Relaxed structures from a DFT study of a Ge dangling bond (backed by three Ge) near the interface of GeO2 on Ge(001)

They can include metastable forms and reference structures, such as a clean host or a free molecule. Learned potentials proposed many of the starting structures, and made any amorphous part.

A reaction's end (Ge124H7O63, net moment 1 μB), relaxed in r2SCAN:
194
Lattice="11.3532 0 0 0 11.3532 0 0.4811 -0.3806 28.5721" pbc="T T T"
O 4.999 4.857 0.132
H 4.436 9.315 0.07
O 5.746 0.551 0.595
O 3.167 2.844 0.834
O 8.599 8.237 0.814
H 10.979 5.395 0.87
Ge 7.168 1.384 1.287
Ge 2.042 7.493 1.251
Ge 9.734 9.538 1.301
Ge 1.974 1.675 1.466
Ge 4.261 4.064 1.533
Ge 10.095 4.313 1.483
Ge 3.884 9.196 1.47
Ge 7.435 7.142 1.659
Ge 0.241 8.537 2.598
Ge 3.085 11.199 2.716
Ge 8.571 11.231 2.654
Ge 0.175 2.794 2.766
Ge 5.913 2.815 2.837
Ge 2.907 5.672 2.761
Ge 5.729 8.387 2.87
Ge 8.688 5.582 2.998
H 0.201 5.76 3.046
Ge 10.606 6.717 3.908
Ge 10.084 1.274 4.085
Ge 4.544 1.238 4.165
Ge 1.591 4.179 4.238
Ge 7.215 9.849 4.181
Ge 1.556 9.918 4.168
Ge 7.259 4.175 4.346
Ge 4.404 6.913 4.278
Ge 3.066 2.684 5.546
Ge 8.734 8.375 5.487
Ge 8.727 2.694 5.612
Ge 2.973 8.424 5.591
Ge 0.112 11.259 5.604
Ge 5.812 5.554 5.737
Ge 5.894 11.236 5.688
Ge 0.272 5.548 5.79
Ge 1.58 1.327 6.98
Ge 7.291 7.055 6.996
Ge 4.412 9.821 7.03
Ge 10.053 9.805 7.009
Ge 7.31 1.311 7.073
Ge 4.406 4.093 7.08
Ge 10.102 4.138 7.07
Ge 1.638 7.027 7.127
Ge 2.982 -0.093 8.415
Ge 8.66 5.598 8.425
Ge 8.697 -0.114 8.498
Ge 0.197 2.727 8.464
Ge 5.864 2.715 8.483
Ge 3.034 5.559 8.514
Ge 0.146 8.431 8.467
Ge 5.849 8.419 8.461
Ge 4.405 1.297 9.858
Ge 10.143 1.306 9.896
Ge 1.589 4.14 9.913
Ge 7.278 4.178 9.858
Ge 4.471 6.985 9.907
Ge 10.083 6.981 9.87
Ge 1.601 9.836 9.853
Ge 7.253 9.831 9.904
Ge 0.214 -0.125 11.3
Ge 5.785 -0.113 11.298
Ge 3.03 2.718 11.321
Ge 8.718 2.787 11.257
Ge 5.867 5.548 11.321
Ge 11.502 5.569 11.297
Ge 3.028 8.435 11.278
Ge 8.675 8.394 11.313
Ge 7.213 1.398 12.584
Ge 1.64 1.259 12.739
Ge 1.595 7.009 12.655
Ge 7.252 6.974 12.745
Ge 10.142 9.809 12.696
Ge 4.434 4.153 12.754
Ge 10.113 4.16 12.758
Ge 4.393 9.835 12.783
Ge 8.636 -0.033 13.895
Ge 11.58 2.688 14.101
Ge 2.974 5.605 14.1
Ge 0.239 8.386 14.146
Ge 5.864 2.725 14.161
Ge 8.694 5.605 14.18
Ge 5.793 8.369 14.163
Ge 3.005 -0.114 14.293
Ge 7.327 9.864 15.322
Ge 10.069 1.247 15.38
Ge 1.638 4.122 15.506
Ge 7.271 4.173 15.581
Ge 4.281 7.023 15.631
Ge 10.193 6.964 15.588
Ge 4.536 1.267 15.669
Ge 1.565 9.78 15.742
Ge 9.175 8.948 16.587
Ge 10.895 10.771 16.739
Ge 8.954 2.88 16.794
Ge 6.044 -0.224 16.912
Ge 3.346 3.04 16.929
Ge 11.367 5.262 16.915
Ge 5.648 5.464 16.899
O 10.121 4.077 17.331
Ge 2.961 8.404 17.294
O 4.498 4.26 17.541
H 6.93 0.62 17.825
O 6.39 6.449 18.188
O 8.407 8.839 18.196
O 8.459 2.156 18.34
H 0.598 5.62 18.261
O 10.798 0.17 18.36
O 2.524 2.475 18.394
Ge 4.713 9.73 18.395
O 2.104 7.435 18.59
O 3.962 -0.255 19.24
O 10.685 7.505 19.338
O 6.733 3.908 19.561
Ge 9.204 8.405 19.687
O 5.516 8.755 19.654
O 1.113 9.751 19.675
Ge 8.241 3.026 19.831
Ge 6.364 7.229 19.759
Ge 0.966 8.013 19.805
Ge 11.08 10.8 19.917
Ge 2.606 2.973 20.066
O 9.627 4.018 20.177
O 3.84 4.182 20.302
O 1.117 3.776 20.459
O 7.966 7.468 20.466
O 9.727 9.851 20.535
Ge 5.504 4.416 20.722
Ge 3.97 0.239 20.903
O 5.642 6.144 20.944
O 11.503 0.74 20.971
O 2.861 1.57 21.07
O 8.04 1.922 21.168
O 5.599 0.709 21.33
Ge 10.954 3.908 21.305
O 1.252 7.604 21.479
O 3.495 10.232 21.875
Ge 6.567 1.923 22.118
O 10.881 5.448 22.077
O 5.876 3.535 22.189
O 10.689 2.765 22.589
O 5.683 8.428 22.573
Ge 11.222 1.107 22.657
Ge 0.42 6.748 22.776
O 10.019 0.014 23.234
Ge 4.413 9.51 23.167
O 3.398 2.816 23.618
O 10.441 7.583 23.6
O 1.262 0.977 23.707
O 7.701 6.44 23.698
O 6.973 1.537 23.753
Ge 6.11 7.191 23.767
O 4.666 6.155 23.948
O 1.696 6.262 23.874
H 3.914 3.531 24.009
O 3.212 8.639 24.089
O 5.006 10.842 24.133
Ge 3.179 6.95 24.534
Ge 2.084 2.236 24.604
Ge 9.236 6.748 24.596
O 7.902 10.361 24.623
Ge 6.541 0.108 24.651
Ge 9.504 -0.273 24.888
O 0.987 3.563 24.874
O 10.042 5.27 25.086
O 6.017 8.248 25.176
O 10.476 9.786 25.519
H 9.487 0.971 25.749
Ge 11.225 4.323 25.968
O 8.732 7.648 26.026
O 2.769 1.537 26.053
O 6.384 0.688 26.295
O 3.079 6.727 26.266
Ge 7.088 8.03 26.525
O 1.676 10.204 26.483
O 10.348 3.01 26.745
O 11.787 7.743 26.908
Ge 11.498 9.459 26.871
Ge 2.636 0.157 27.098
O 0.855 5.12 27.19
O 6.385 6.627 27.285
Ge 1.728 6.648 27.409
O 6.918 9.478 27.493
O 4.176 10.757 27.454
O 8.09 4.356 27.628
Ge 5.914 10.94 27.557
Ge 9.302 3.181 28.162
O 8.506 1.618 28.429
Ge 6.948 5.428 28.437
O 10.744 9.954 28.376
O 1.782 0.642 28.546

A reaction's end (Ge124H7O63, net moment 1 μB), relaxed in r2SCAN:
194
Lattice="11.3532 0 0 0 11.3532 0 0.4811 -0.3806 28.5721" pbc="T T T"
H 4.334 9.257 0.06
O 4.879 4.996 0.17
O 5.792 0.544 0.593
O 3.163 2.835 0.82
O 8.464 8.374 0.831
Ge 7.218 1.341 1.316
Ge 2.019 7.419 1.297
Ge 9.758 9.508 1.328
Ge 1.971 1.657 1.437
Ge 4.252 4.053 1.532
Ge 10.21 4.376 1.476
Ge 3.852 9.159 1.49
Ge 7.437 7.135 1.648
Ge 0.185 2.771 2.741
Ge 0.183 8.396 2.657
Ge 3.051 11.182 2.699
Ge 8.607 11.203 2.681
Ge 5.927 2.806 2.797
Ge 2.917 5.63 2.788
Ge 5.715 8.344 2.869
Ge 8.781 5.624 2.977
Ge 4.496 1.273 4.14
Ge 10.066 1.286 4.099
Ge 1.517 9.888 4.144
Ge 1.531 4.198 4.219
Ge 7.182 9.854 4.174
Ge 7.273 4.189 4.284
Ge 4.379 6.913 4.296
Ge 10.215 7.057 4.277
Ge 3.021 2.726 5.534
Ge 8.704 2.713 5.598
Ge 2.949 8.434 5.589
Ge 8.67 8.461 5.579
Ge 0.112 11.264 5.592
Ge 5.818 5.55 5.705
Ge 0.187 5.59 5.702
Ge 5.85 11.265 5.651
Ge 1.572 1.336 6.973
Ge 10.092 4.146 7.046
Ge 7.268 7.029 7.018
Ge 4.397 9.834 7.018
Ge 10.064 9.853 7.048
Ge 7.282 1.32 7.053
Ge 4.399 4.105 7.064
Ge 1.601 7.012 7.083
Ge 2.976 -0.087 8.404
Ge 0.18 2.737 8.443
Ge 8.662 5.588 8.424
Ge 5.836 8.426 8.442
Ge 8.676 -0.089 8.493
Ge 5.845 2.716 8.466
Ge 3.012 5.569 8.483
Ge 11.493 8.418 8.457
Ge 7.258 4.18 9.848
Ge 1.586 9.84 9.839
Ge 4.391 1.304 9.853
Ge 10.125 1.326 9.886
Ge 1.577 4.146 9.895
Ge 4.448 6.994 9.885
Ge 10.069 6.986 9.87
Ge 7.236 9.839 9.895
Ge 0.195 -0.12 11.281
Ge 5.773 -0.11 11.288
Ge 3.015 2.725 11.307
Ge 8.701 2.794 11.251
Ge 5.846 5.556 11.302
Ge 11.492 5.572 11.285
Ge 3.016 8.441 11.265
Ge 8.659 8.402 11.302
Ge 7.2 1.4 12.579
Ge 1.586 7.012 12.643
Ge 1.624 1.262 12.723
Ge 4.42 4.159 12.742
Ge 10.101 4.165 12.748
Ge 7.235 6.977 12.731
Ge 10.127 9.815 12.686
Ge 4.382 9.838 12.774
Ge 8.624 -0.03 13.889
Ge 5.85 2.728 14.15
Ge 11.568 2.689 14.088
Ge 2.963 5.607 14.091
Ge 11.581 8.39 14.13
Ge 8.679 5.609 14.166
Ge 5.782 8.373 14.154
Ge 2.991 -0.112 14.279
Ge 7.317 9.864 15.318
Ge 10.063 1.247 15.375
Ge 1.627 4.119 15.498
Ge 7.26 4.171 15.572
Ge 4.274 7.021 15.624
Ge 10.183 6.967 15.572
Ge 4.522 1.267 15.659
Ge 1.556 9.778 15.732
Ge 9.168 8.947 16.58
Ge 10.89 10.768 16.732
Ge 8.946 2.881 16.784
Ge 6.029 -0.225 16.906
Ge 3.335 3.037 16.925
Ge 11.355 5.264 16.899
Ge 5.639 5.46 16.891
O 10.101 4.091 17.323
Ge 2.955 8.401 17.284
O 4.491 4.255 17.534
H 6.914 0.623 17.817
H 0.587 5.625 18.244
O 6.383 6.436 18.186
O 8.407 8.827 18.191
O 8.467 2.151 18.334
O 10.807 0.158 18.358
O 2.524 2.467 18.396
Ge 4.708 9.72 18.393
O 2.101 7.424 18.577
O 10.685 7.489 19.346
O 3.96 11.08 19.253
O 6.747 3.9 19.561
O 5.511 8.741 19.65
Ge 9.204 8.394 19.683
O 1.116 9.732 19.684
Ge 8.254 3.016 19.828
Ge 6.362 7.216 19.756
Ge 0.97 7.994 19.802
Ge 11.085 10.785 19.914
Ge 2.617 2.958 20.069
O 9.64 4.007 20.184
O 3.854 4.165 20.298
O 1.13 3.762 20.473
O 7.965 7.459 20.462
O 9.726 9.842 20.529
Ge 5.516 4.401 20.724
Ge 3.979 0.222 20.915
O 5.651 6.129 20.947
O 11.515 0.722 20.97
O 2.875 1.558 21.076
O 8.051 1.903 21.158
O 5.61 0.688 21.338
Ge 10.965 3.889 21.314
O 1.274 7.566 21.47
O 3.506 10.222 21.9
Ge 6.584 1.905 22.116
O 10.897 5.418 22.11
O 5.891 3.516 22.189
O 10.69 2.737 22.591
O 5.696 8.41 22.572
Ge 11.242 1.086 22.656
Ge 0.45 6.724 22.779
O 10.061 -0.023 23.248
Ge 4.433 9.494 23.182
O 3.381 2.867 23.601
O 10.473 7.573 23.598
O 1.291 0.975 23.697
O 7.001 1.517 23.748
O 7.728 6.431 23.698
Ge 6.132 7.175 23.766
O 1.724 6.245 23.883
H 3.915 3.56 24.009
O 4.692 6.136 23.959
O 3.241 8.62 24.114
O 5.039 10.823 24.147
Ge 2.097 2.24 24.598
Ge 9.264 6.747 24.592
Ge 3.205 6.929 24.553
O 7.939 10.348 24.644
Ge 6.575 0.093 24.656
Ge 9.543 -0.288 24.905
O 0.965 3.53 24.904
O 10.064 5.283 25.132
O 6.042 8.24 25.168
O 10.504 9.773 25.557
H 9.531 0.967 25.751
O 2.826 1.52 26.015
Ge 11.236 4.314 26.009
O 8.761 7.665 26.014
O 6.422 0.672 26.302
O 3.109 6.68 26.284
Ge 7.109 8.019 26.518
O 1.718 10.191 26.475
O 10.322 3.032 26.787
O 0.496 7.718 26.884
Ge 11.552 9.435 26.886
Ge 2.663 0.16 27.081
O 0.897 5.068 27.242
O 6.45 6.569 27.222
Ge 1.761 6.608 27.434
O 6.899 9.442 27.509
O 4.197 10.774 27.486
Ge 5.938 10.929 27.563
O 7.916 4.142 27.733
H 9.747 6.35 27.727
Ge 9.304 3.173 28.224
H 10.079 5.892 28.209
Ge 6.916 5.405 28.448
O 10.834 9.903 28.417
O 1.774 0.669 28.5
O 8.673 1.541 28.519

A reaction's end (Ge124H7O63, net moment 1 μB), relaxed in r2SCAN:
194
Lattice="11.3532 0 0 0 11.3532 0 0.4811 -0.3806 28.5721" pbc="T T T"
O 8.303 2.091 0.06
O 4.885 4.943 0.142
H 4.346 9.282 0.062
H 9.959 6.461 0.322
O 5.849 0.638 0.55
O 3.139 2.824 0.839
O 8.444 8.332 0.817
Ge 10.073 5.107 1.037
H 0.2 4.806 1.214
Ge 7.258 1.413 1.33
Ge 2.013 7.421 1.287
Ge 9.719 9.494 1.315
Ge 1.952 1.649 1.471
Ge 4.239 4.047 1.527
Ge 3.836 9.161 1.48
Ge 7.391 7.132 1.672
Ge 0.174 8.405 2.645
Ge 3.053 11.17 2.722
Ge 8.597 11.202 2.679
Ge 0.148 2.693 2.788
Ge 5.912 2.81 2.811
Ge 2.901 5.623 2.785
Ge 5.683 8.356 2.878
Ge 8.766 5.638 2.999
Ge 10.074 1.224 4.14
Ge 4.493 1.268 4.154
Ge 1.504 4.168 4.201
Ge 1.519 9.867 4.156
Ge 7.171 9.853 4.172
Ge 7.3 4.158 4.281
Ge 4.375 6.891 4.296
Ge 10.216 7.066 4.281
Ge 3.018 2.721 5.539
Ge 8.711 2.675 5.614
Ge 2.948 8.407 5.6
Ge 8.669 8.465 5.586
Ge 0.121 11.219 5.634
Ge 5.841 5.533 5.694
Ge 0.188 5.579 5.696
Ge 5.847 11.255 5.663
Ge 1.572 1.327 6.979
Ge 10.092 4.135 7.043
Ge 7.269 7.022 7.017
Ge 4.392 9.821 7.021
Ge 7.279 1.305 7.068
Ge 4.41 4.099 7.063
Ge 1.596 6.993 7.091
Ge 10.062 9.828 7.08
Ge 2.975 -0.097 8.411
Ge 0.18 2.729 8.447
Ge 8.662 5.577 8.424
Ge 5.835 8.416 8.445
Ge 8.675 -0.101 8.509
Ge 5.845 2.705 8.475
Ge 3.018 5.558 8.485
Ge 11.491 8.392 8.476
Ge 1.584 9.829 9.843
Ge 4.39 1.294 9.859
Ge 10.125 1.321 9.893
Ge 1.581 4.135 9.897
Ge 7.258 4.173 9.851
Ge 4.447 6.987 9.888
Ge 10.066 6.966 9.882
Ge 7.234 9.827 9.903
Ge 0.195 -0.128 11.285
Ge 5.771 -0.119 11.294
Ge 3.015 2.715 11.312
Ge 8.702 2.789 11.257
Ge 5.846 5.55 11.304
Ge 11.494 5.556 11.291
Ge 3.016 8.435 11.269
Ge 8.657 8.39 11.307
Ge 7.197 1.394 12.58
Ge 1.583 7.005 12.644
Ge 1.624 1.254 12.727
Ge 4.418 4.153 12.743
Ge 7.232 6.97 12.735
Ge 10.125 9.808 12.687
Ge 10.101 4.156 12.754
Ge 4.379 9.831 12.779
Ge 8.622 -0.036 13.888
Ge 11.568 2.682 14.091
Ge 2.962 5.603 14.091
Ge 11.58 8.385 14.131
Ge 5.848 2.724 14.152
Ge 8.679 5.604 14.168
Ge 5.779 8.366 14.157
Ge 2.99 -0.118 14.283
Ge 7.315 9.86 15.317
Ge 10.061 1.242 15.371
Ge 1.626 4.117 15.497
Ge 7.258 4.169 15.571
Ge 4.27 7.017 15.625
Ge 10.18 6.963 15.572
Ge 4.521 1.263 15.661
Ge 1.554 9.773 15.732
Ge 9.165 8.944 16.578
Ge 10.886 10.764 16.726
Ge 8.947 2.879 16.778
Ge 3.335 3.036 16.922
Ge 11.355 5.262 16.898
Ge 5.638 5.459 16.892
Ge 6.031 11.127 16.906
O 10.101 4.088 17.319
Ge 2.953 8.399 17.285
O 4.492 4.251 17.534
H 6.916 0.62 17.818
H 0.585 5.625 18.244
O 6.375 6.446 18.183
O 8.403 8.829 18.189
O 10.794 0.161 18.349
O 8.464 2.156 18.328
O 2.517 2.474 18.392
Ge 4.705 9.723 18.392
O 2.099 7.426 18.581
O 3.952 11.087 19.243
O 10.68 7.493 19.343
O 6.748 3.913 19.556
Ge 9.199 8.397 19.681
O 5.508 8.749 19.651
O 1.109 9.74 19.671
Ge 8.256 3.028 19.818
Ge 6.357 7.223 19.755
Ge 0.963 8.002 19.799
Ge 11.076 10.791 19.904
Ge 2.613 2.968 20.063
O 9.64 4.019 20.177
O 3.854 4.17 20.298
O 1.13 3.775 20.471
O 7.961 7.463 20.46
O 9.722 9.846 20.525
Ge 5.516 4.409 20.72
Ge 3.975 0.235 20.904
O 5.643 6.137 20.945
O 11.504 0.733 20.955
O 2.867 1.567 21.07
O 8.054 1.91 21.144
O 5.608 0.702 21.318
Ge 10.963 3.9 21.311
O 1.261 7.588 21.472
O 3.504 10.236 21.89
Ge 6.587 1.911 22.101
O 10.894 5.431 22.104
O 5.896 3.522 22.182
Ge 11.233 1.09 22.642
O 10.689 2.744 22.583
O 5.691 8.425 22.574
Ge 0.429 6.747 22.777
O 10.047 -0.013 23.235
Ge 4.429 9.512 23.174
O 3.443 2.771 23.634
O 10.447 7.595 23.586
O 1.284 0.951 23.678
O 7.022 1.513 23.725
O 7.712 6.444 23.701
Ge 6.12 7.195 23.776
O 1.701 6.277 23.89
H 3.949 3.489 24.034
O 4.676 6.161 23.966
O 3.231 8.647 24.106
O 5.043 10.84 24.136
Ge 3.188 6.958 24.549
Ge 6.587 0.097 24.637
Ge 2.103 2.199 24.589
Ge 9.248 6.762 24.59
O 7.944 10.342 24.637
O 1.003 3.534 24.826
Ge 9.548 -0.292 24.895
O 10.066 5.29 25.078
O 6.04 8.261 25.177
O 10.538 9.78 25.529
H 9.532 0.956 25.752
Ge 11.25 4.309 25.915
O 8.747 7.647 26.033
O 2.744 1.493 26.052
O 6.443 0.7 26.275
O 3.086 6.73 26.282
Ge 7.103 8.041 26.534
O 1.742 10.11 26.55
O 10.318 3.03 26.688
O 11.778 7.692 26.925
Ge 11.527 9.417 26.898
Ge 2.656 0.123 27.114
O 0.894 5.061 27.158
O 6.382 6.645 27.285
Ge 1.734 6.607 27.418
O 6.925 9.485 27.504
O 4.226 10.797 27.482
Ge 5.965 10.972 27.55
O 7.9 4.232 27.59
Ge 9.317 3.314 28.117
Ge 6.891 5.415 28.428
O 10.761 9.905 28.398
O 1.781 0.609 28.545

A reaction's end (Ge124H7O63, net moment 1 μB), relaxed in HSE06:
194
Lattice="11.3532 0 0 0 11.3532 0 0.4811 -0.3806 28.5721" pbc="T T T"
H 4.311 9.284 0.076
O 4.888 4.996 0.199
O 5.806 0.528 0.585
O 3.159 2.839 0.856
O 8.473 8.377 0.862
Ge 7.208 1.335 1.326
Ge 2.016 7.417 1.309
Ge 9.76 9.513 1.352
Ge 1.968 1.661 1.452
Ge 4.249 4.056 1.55
Ge 10.196 4.375 1.497
Ge 3.842 9.165 1.511
Ge 7.436 7.141 1.655
Ge 0.18 8.394 2.671
Ge 3.04 11.185 2.719
Ge 8.602 11.208 2.696
Ge 0.18 2.77 2.753
Ge 5.918 2.799 2.808
Ge 2.913 5.636 2.799
Ge 5.712 8.347 2.878
Ge 8.767 5.628 2.993
Ge 10.062 1.287 4.109
Ge 4.488 1.272 4.154
Ge 1.526 4.201 4.226
Ge 1.51 9.886 4.157
Ge 7.175 9.856 4.184
Ge 7.265 4.186 4.292
Ge 4.375 6.916 4.305
Ge 10.21 7.057 4.287
Ge 3.015 2.729 5.54
Ge 8.7 2.714 5.604
Ge 2.945 8.436 5.595
Ge 8.665 8.463 5.583
Ge 0.104 11.264 5.601
Ge 5.812 5.549 5.71
Ge 0.182 5.591 5.709
Ge 5.844 11.265 5.66
Ge 1.566 1.337 6.975
Ge 7.263 7.029 7.019
Ge 4.392 9.834 7.023
Ge 7.279 1.321 7.057
Ge 4.392 4.106 7.068
Ge 10.087 4.147 7.05
Ge 1.597 7.014 7.087
Ge 10.057 9.853 7.053
Ge 2.97 -0.084 8.405
Ge 0.175 2.737 8.443
Ge 8.658 5.591 8.425
Ge 5.833 8.425 8.442
Ge 8.67 -0.088 8.496
Ge 5.84 2.717 8.467
Ge 3.006 5.57 8.485
Ge 11.487 8.419 8.457
Ge 7.253 4.183 9.846
Ge 1.581 9.842 9.837
Ge 4.386 1.305 9.852
Ge 10.12 1.327 9.885
Ge 1.572 4.146 9.894
Ge 4.444 6.995 9.881
Ge 10.064 6.988 9.87
Ge 7.231 9.838 9.895
Ge 8.697 2.796 11.246
Ge 5.768 -0.11 11.284
Ge 11.542 -0.119 11.277
Ge 3.01 2.726 11.305
Ge 5.84 5.558 11.297
Ge 11.487 5.573 11.281
Ge 3.013 8.443 11.258
Ge 8.654 8.405 11.301
Ge 7.196 1.401 12.569
Ge 1.584 7.013 12.633
Ge 1.619 1.261 12.716
Ge 4.414 4.161 12.737
Ge 10.097 4.166 12.741
Ge 7.228 6.979 12.723
Ge 10.123 9.819 12.684
Ge 4.375 9.839 12.768
Ge 8.619 -0.025 13.885
Ge 5.845 2.726 14.136
Ge 11.564 2.691 14.079
Ge 2.958 5.611 14.084
Ge 5.776 8.374 14.145
Ge 11.581 8.393 14.117
Ge 8.672 5.609 14.152
Ge 2.984 -0.113 14.269
Ge 7.309 9.869 15.307
Ge 10.057 1.256 15.368
Ge 1.62 4.121 15.488
Ge 10.178 6.971 15.547
Ge 4.514 1.268 15.642
Ge 7.253 4.17 15.552
Ge 4.269 7.027 15.614
Ge 1.551 9.777 15.719
Ge 9.169 8.952 16.554
Ge 10.888 10.773 16.716
Ge 8.938 2.891 16.776
Ge 6.018 -0.219 16.896
Ge 3.331 3.036 16.906
Ge 11.342 5.271 16.879
Ge 5.636 5.458 16.869
O 10.082 4.111 17.295
Ge 2.948 8.403 17.272
O 4.491 4.25 17.493
H 6.906 0.633 17.801
H 0.583 5.642 18.216
O 6.391 6.412 18.166
O 8.425 8.815 18.165
O 10.823 0.139 18.349
O 8.458 2.165 18.321
O 2.541 2.46 18.38
Ge 4.701 9.722 18.384
O 2.093 7.425 18.555
O 10.684 7.484 19.337
O 3.971 11.065 19.269
O 6.756 3.902 19.568
O 5.518 8.72 19.601
Ge 6.366 7.204 19.724
Ge 9.205 8.387 19.659
O 1.11 9.708 19.673
Ge 8.255 3.015 19.821
Ge 0.966 7.977 19.785
Ge 11.093 10.77 19.902
Ge 2.625 2.95 20.049
O 9.648 3.984 20.183
O 3.864 4.149 20.273
O 1.131 3.733 20.448
O 7.963 7.455 20.425
O 9.728 9.833 20.495
Ge 5.516 4.402 20.71
Ge 3.991 0.221 20.922
O 5.646 6.127 20.911
O 11.546 0.678 20.974
O 2.901 1.564 21.061
O 8.04 1.909 21.148
O 5.611 0.699 21.349
Ge 10.977 3.868 21.301
O 1.253 7.547 21.45
O 3.528 10.231 21.918
Ge 6.585 1.916 22.113
O 10.929 5.382 22.114
O 5.891 3.521 22.17
O 10.71 2.704 22.561
O 5.688 8.395 22.578
Ge 11.282 1.066 22.651
Ge 0.447 6.712 22.769
Ge 4.448 9.492 23.193
O 10.13 -0.052 23.267
O 3.391 2.909 23.644
O 10.461 7.536 23.587
O 1.332 0.999 23.683
O 6.99 1.536 23.746
O 7.718 6.414 23.695
Ge 6.126 7.159 23.761
O 1.729 6.266 23.869
O 4.684 6.136 23.966
H 3.923 3.594 24.059
O 3.262 8.619 24.127
O 5.074 10.81 24.148
Ge 2.108 2.255 24.613
Ge 9.251 6.723 24.584
Ge 3.203 6.931 24.555
O 7.958 10.384 24.63
Ge 6.59 0.112 24.656
Ge 9.566 -0.287 24.907
O 0.952 3.515 24.928
O 10.059 5.276 25.143
O 6.049 8.219 25.158
O 10.477 9.773 25.617
H 9.562 0.985 25.73
O 2.82 1.531 26.029
Ge 11.227 4.31 26.02
O 8.741 7.638 25.998
O 6.429 0.664 26.305
O 3.09 6.675 26.28
Ge 7.101 8.006 26.513
O 1.698 10.228 26.48
O 10.315 3.041 26.809
O 0.519 7.743 26.935
Ge 11.557 9.45 26.918
Ge 2.667 0.172 27.09
O 0.883 5.082 27.239
O 6.449 6.57 27.236
Ge 1.763 6.605 27.444
O 6.879 9.432 27.486
O 4.2 10.784 27.474
Ge 5.938 10.924 27.559
H 9.757 6.363 27.745
O 7.916 4.149 27.76
Ge 9.298 3.176 28.239
H 10.064 5.896 28.237
O 1.794 0.673 28.513
Ge 6.911 5.408 28.457
O 10.862 9.906 28.457
O 8.672 1.554 28.553
